Relaxed crystal structures

Lu2Mg2Ru (I4/mmm), relaxed in r2SCAN:
{"group": "I4/mmm", "cell": {"a": 3.341, "c": 20.159}, "sites": [["Lu", "4e", 0, 0, 0.4207], ["Mg", "4e", 0, 0, 0.2006], ["Ru", "2a", 0, 0, 0]]}

Lu2RuIn (P4/mmm), relaxed in r2SCAN:
{"group": "P4/mmm", "cell": {"a": 3.397, "c": 7.467}, "sites": [["Lu", "2h", 0.5, 0.5, 0.2125], ["Ru", "1a", 0, 0, 0], ["In", "1b", 0, 0, 0.5]]}

Lu2MgRu (P4/mmm), relaxed in r2SCAN:
{"group": "P4/mmm", "cell": {"a": 3.357, "c": 7.973}, "sites": [["Lu", "2h", 0.5, 0.5, 0.1996], ["Ru", "1a", 0, 0, 0], ["Mg", "1b", 0, 0, 0.5]]}

Lu2RuTl (P4/mmm), relaxed in r2SCAN:
{"group": "P4/mmm", "cell": {"a": 3.391, "c": 7.614}, "sites": [["Lu", "2h", 0.5, 0.5, 0.2094], ["Ru", "1a", 0, 0, 0], ["Tl", "1b", 0, 0, 0.5]]}

Lu2RuHg (P4/mmm), relaxed in r2SCAN:
{"group": "P4/mmm", "cell": {"a": 3.385, "c": 7.331}, "sites": [["Lu", "2h", 0.5, 0.5, 0.2182], ["Ru", "1a", 0, 0, 0], ["Hg", "1b", 0, 0, 0.5]]}

Lu4RuOs (P4/mmm), relaxed in r2SCAN:
{"group": "P4/mmm", "cell": {"a": 3.335, "c": 12.375}, "sites": [["Ru", "1a", 0, 0, 0], ["Os", "1d", 0.5, 0.5, 0.5], ["Lu", "2h", 0.5, 0.5, 0.1287], ["Lu", "2g", 0, 0, 0.3707]]}

Lu3MgRu2 (P4/mmm), relaxed in r2SCAN:
{"group": "P4/mmm", "cell": {"a": 3.353, "c": 11.193}, "sites": [["Lu", "1c", 0.5, 0.5, 0], ["Lu", "2h", 0.5, 0.5, 0.2881], ["Ru", "2g", 0, 0, 0.1533], ["Mg", "1b", 0, 0, 0.5]]}

Lu4RuIr (P4/mmm), relaxed in r2SCAN:
{"group": "P4/mmm", "cell": {"a": 3.339, "c": 12.448}, "sites": [["Ru", "1a", 0, 0, 0], ["Ir", "1d", 0.5, 0.5, 0.5], ["Lu", "2h", 0.5, 0.5, 0.1281], ["Lu", "2g", 0, 0, 0.3696]]}

Lu4ReRu (P4/mmm), relaxed in r2SCAN:
{"group": "P4/mmm", "cell": {"a": 3.365, "c": 12.131}, "sites": [["Ru", "1a", 0, 0, 0], ["Re", "1d", 0.5, 0.5, 0.5], ["Lu", "2h", 0.5, 0.5, 0.1305], ["Lu", "2g", 0, 0, 0.3676]]}

LuRu2Ge2 (I4/mmm), relaxed in r2SCAN:
{"group": "I4/mmm", "cell": {"a": 4.225, "c": 9.662}, "sites": [["Lu", "2a", 0, 0, 0], ["Ru", "4d", 0, 0.5, 0.25], ["Ge", "4e", 0, 0, 0.3705]]}

Lu4RuOs (Cmmm), relaxed in r2SCAN:
{"group": "Cmmm", "cell": {"a": 4.719, "b": 12.366, "c": 4.719}, "sites": [["Ru", "2a", 0, 0, 0], ["Os", "2c", 0.5, 0, 0.5], ["Lu", "4i", 0, 0.3709, 0], ["Lu", "4j", 0, 0.129, 0.5]]}

Lu4RuOs (I422), relaxed in r2SCAN:
{"group": "I422", "cell": {"a": 6.595, "c": 6.191}, "sites": [["Ru", "2a", 0, 0, 0], ["Os", "2b", 0, 0, 0.5], ["Lu", "8j", 0.1816, 0.6816, 0.25]]}
